Relaxed surfaces of Ti2CN (P4/mmm)

Miller indices refer to the conventional cell with roughly a = 3.0 Å, c = 4.3 Å. A slab's termination, or an adsorbate's site, needn't be the most stable one. Unless it was free, the lattice is the bulk crystal's, which may come from another functional.

A (110) slab with N added as an adsorbate (8 C, 9 N and 16 Ti atoms), relaxed in r2SCAN with the first 16 atoms held:
33
Lattice="4.2751 4.2774 0 -4.2751 4.2774 0 0 0 21.1161" pbc="T T F"
C -2.138 2.139 6.034
C 2.138 2.139 6.034
N 0 0 6.132
N 0 4.277 6.132
Ti 0 2.139 6.222
Ti -2.138 4.277 6.188
Ti 2.138 4.277 6.188
Ti 0 6.416 6.222
N 0 2.139 8.205
C -2.138 4.277 8.21
C 2.138 4.277 8.21
N 0 6.416 8.205
Ti 0 0 8.274
Ti -2.138 2.139 8.267
Ti 2.138 2.139 8.267
Ti 0 4.277 8.274
Ti -0.007 2.13 10.338
Ti 2.153 4.29 10.342
N 0.001 0.004 10.408
C -2.133 2.139 10.406
C 2.136 2.136 10.395
Ti -2.155 4.26 10.353
N -0.004 4.276 10.395
Ti 0.005 6.424 10.371
Ti 2.147 2.189 12.405
Ti 0.048 4.292 12.368
N -0.054 6.351 12.407
Ti -0.017 0.02 12.481
N 0.007 2.137 12.5
Ti 2.151 6.399 12.501
C 2.152 4.288 12.593
C -2.071 4.326 12.758
N -2.773 3.684 13.683

A (110) slab with N added as an adsorbate (8 C, 9 N and 16 Ti atoms), relaxed in r2SCAN with the first 16 atoms held:
33
Lattice="4.2751 4.2774 0 -4.2751 4.2774 0 0 0 21.1161" pbc="T T F"
C -2.138 2.139 6.034
C 2.138 2.139 6.034
N 0 0 6.132
N 0 4.277 6.132
Ti 0 2.139 6.222
Ti -2.138 4.277 6.188
Ti 2.138 4.277 6.188
Ti 0 6.416 6.222
N 0 2.139 8.205
C -2.138 4.277 8.21
C 2.138 4.277 8.21
N 0 6.416 8.205
Ti 0 0 8.274
Ti -2.138 2.139 8.267
Ti 2.138 2.139 8.267
Ti 0 4.277 8.274
Ti -0.007 2.132 10.332
Ti 2.15 4.277 10.338
Ti -0.007 6.423 10.332
C 2.136 2.149 10.407
Ti -2.16 4.277 10.424
N 0.004 4.277 10.403
N 4.272 4.277 10.405
C 2.136 6.406 10.407
Ti 2.124 2.178 12.45
Ti 0.078 4.277 12.352
Ti 2.124 6.377 12.45
N -0.009 2.168 12.491
C -2.114 4.277 12.483
Ti 4.267 4.277 12.464
N -0.009 6.387 12.491
C 2.155 4.277 12.562
N -2.595 4.277 13.696

A (110) slab with N added as an adsorbate (8 C, 9 N and 16 Ti atoms), relaxed in r2SCAN with the first 16 atoms held:
33
Lattice="4.2751 4.2774 0 -4.2751 4.2774 0 0 0 21.1161" pbc="T T F"
C -2.138 2.139 6.034
C 2.138 2.139 6.034
N 0 0 6.132
N 0 4.277 6.132
Ti 0 2.139 6.222
Ti -2.138 4.277 6.188
Ti 2.138 4.277 6.188
Ti 0 6.416 6.222
N 0 2.139 8.205
C -2.138 4.277 8.21
C 2.138 4.277 8.21
N 0 6.416 8.205
Ti 0 0 8.274
Ti -2.138 2.139 8.267
Ti 2.138 2.139 8.267
Ti 0 4.277 8.274
Ti 0 2.139 10.328
Ti 2.138 4.277 10.343
Ti 0 6.416 10.328
C 2.138 2.152 10.404
Ti -2.138 4.277 10.426
N 0.008 4.277 10.411
N 4.267 4.277 10.411
C 2.138 6.403 10.404
C -2.138 4.277 12.408
Ti 0.043 4.277 12.418
Ti 4.232 4.277 12.418
N 0 2.139 12.506
Ti 2.138 2.18 12.451
C 2.138 4.277 12.55
N 0 6.416 12.506
Ti 2.138 6.375 12.451
N -2.138 4.277 13.693

A (110) slab (8 C, 8 N and 16 Ti atoms), relaxed in HSE06+D4 with the first 16 atoms held:
32
Lattice="4.2751 4.2774 0 -4.2751 4.2774 0 0 0 21.1161" pbc="T T F"
C -2.138 2.139 6.034
C 2.138 2.139 6.034
N 0 0 6.132
N 0 4.277 6.132
Ti 0 2.139 6.222
Ti -2.138 4.277 6.188
Ti 2.138 4.277 6.188
Ti 0 6.416 6.222
N 0 2.139 8.205
C -2.138 4.277 8.21
C 2.138 4.277 8.21
N 0 6.416 8.205
Ti 0 0 8.274
Ti -2.138 2.139 8.267
Ti 2.138 2.139 8.267
Ti 0 4.277 8.274
Ti 0 2.139 10.302
Ti -2.138 4.277 10.317
Ti 2.138 4.277 10.317
Ti 0 6.416 10.302
N 0 0 10.382
C -2.138 2.139 10.376
C 2.138 2.139 10.376
N 0 4.277 10.382
Ti 0 0 12.332
Ti 0 4.277 12.332
Ti -2.138 2.139 12.367
N 0 2.139 12.424
Ti 2.138 2.139 12.367
N 0 6.416 12.424
C -2.138 4.277 12.522
C 2.138 4.277 12.522

A (110) slab with H added as an adsorbate (8 C, 1 H, 8 N and 16 Ti atoms), relaxed in HSE06+D4 with the first 16 atoms held:
33
Lattice="4.2751 4.2774 0 -4.2751 4.2774 0 0 0 21.1161" pbc="T T F"
C -2.138 2.139 6.034
C 2.138 2.139 6.034
N 0 0 6.132
N 0 4.277 6.132
Ti 0 2.139 6.222
Ti -2.138 4.277 6.188
Ti 2.138 4.277 6.188
Ti 0 6.416 6.222
N 0 2.139 8.205
C -2.138 4.277 8.21
C 2.138 4.277 8.21
N 0 6.416 8.205
Ti 0 0 8.274
Ti -2.138 2.139 8.267
Ti 2.138 2.139 8.267
Ti 0 4.277 8.274
Ti 0.001 2.14 10.295
Ti -2.138 4.277 10.313
Ti 2.137 4.276 10.297
Ti -0.001 6.415 10.296
N 0.001 0.001 10.359
C -2.137 2.141 10.366
N -0.002 4.278 10.36
C -2.137 6.414 10.366
Ti 2.138 2.179 12.347
Ti 0.046 4.279 12.299
Ti 4.229 4.279 12.296
Ti 2.139 6.378 12.342
N 0.001 2.142 12.431
N 0.002 6.42 12.431
C 2.139 4.281 12.536
C -2.134 4.284 12.615
H -2.197 4.18 13.724

A (110) slab with N added as an adsorbate (8 C, 9 N and 16 Ti atoms), relaxed in HSE06+D4 with the first 16 atoms held:
33
Lattice="4.2751 4.2774 0 -4.2751 4.2774 0 0 0 21.1161" pbc="T T F"
C -2.138 2.139 6.034
C 2.138 2.139 6.034
N 0 0 6.132
N 0 4.277 6.132
Ti 0 2.139 6.222
Ti -2.138 4.277 6.188
Ti 2.138 4.277 6.188
Ti 0 6.416 6.222
N 0 2.139 8.205
C -2.138 4.277 8.21
C 2.138 4.277 8.21
N 0 6.416 8.205
Ti 0 0 8.274
Ti -2.138 2.139 8.267
Ti 2.138 2.139 8.267
Ti 0 4.277 8.274
Ti -0.007 2.131 10.294
Ti -2.151 4.261 10.331
Ti 2.15 4.294 10.312
Ti 0.005 6.429 10.329
N 0.005 0.006 10.367
C -2.131 2.142 10.367
C 2.139 2.141 10.358
N -0.003 4.282 10.353
Ti 2.155 2.195 12.341
Ti 0.052 4.293 12.3
N -0.058 6.348 12.344
Ti -0.003 0.028 12.416
Ti -2.127 2.137 12.439
N 0.009 2.143 12.439
C 2.154 4.29 12.523
C -2.079 4.323 12.634
N -2.771 3.689 13.586

A (110) slab with N added as an adsorbate (8 C, 9 N and 16 Ti atoms), relaxed in HSE06+D4 with the first 16 atoms held:
33
Lattice="4.2751 4.2774 0 -4.2751 4.2774 0 0 0 21.1161" pbc="T T F"
C -2.138 2.139 6.034
C 2.138 2.139 6.034
N 0 0 6.132
N 0 4.277 6.132
Ti 0 2.139 6.222
Ti -2.138 4.277 6.188
Ti 2.138 4.277 6.188
Ti 0 6.416 6.222
N 0 2.139 8.205
C -2.138 4.277 8.21
C 2.138 4.277 8.21
N 0 6.416 8.205
Ti 0 0 8.274
Ti -2.138 2.139 8.267
Ti 2.138 2.139 8.267
Ti 0 4.277 8.274
Ti -0.011 2.131 10.29
Ti 2.144 4.277 10.307
Ti -0.011 6.424 10.29
C 2.136 2.149 10.372
N -4.274 4.277 10.368
Ti -2.16 4.277 10.393
N -0.001 4.277 10.361
C 2.136 6.405 10.372
Ti 0.075 4.277 12.282
N -0.011 2.172 12.431
Ti 2.119 2.179 12.385
C -2.123 4.277 12.428
Ti 4.27 4.277 12.396
N -0.011 6.383 12.431
Ti 2.119 6.376 12.385
C 2.153 4.277 12.493
N -2.627 4.277 13.628
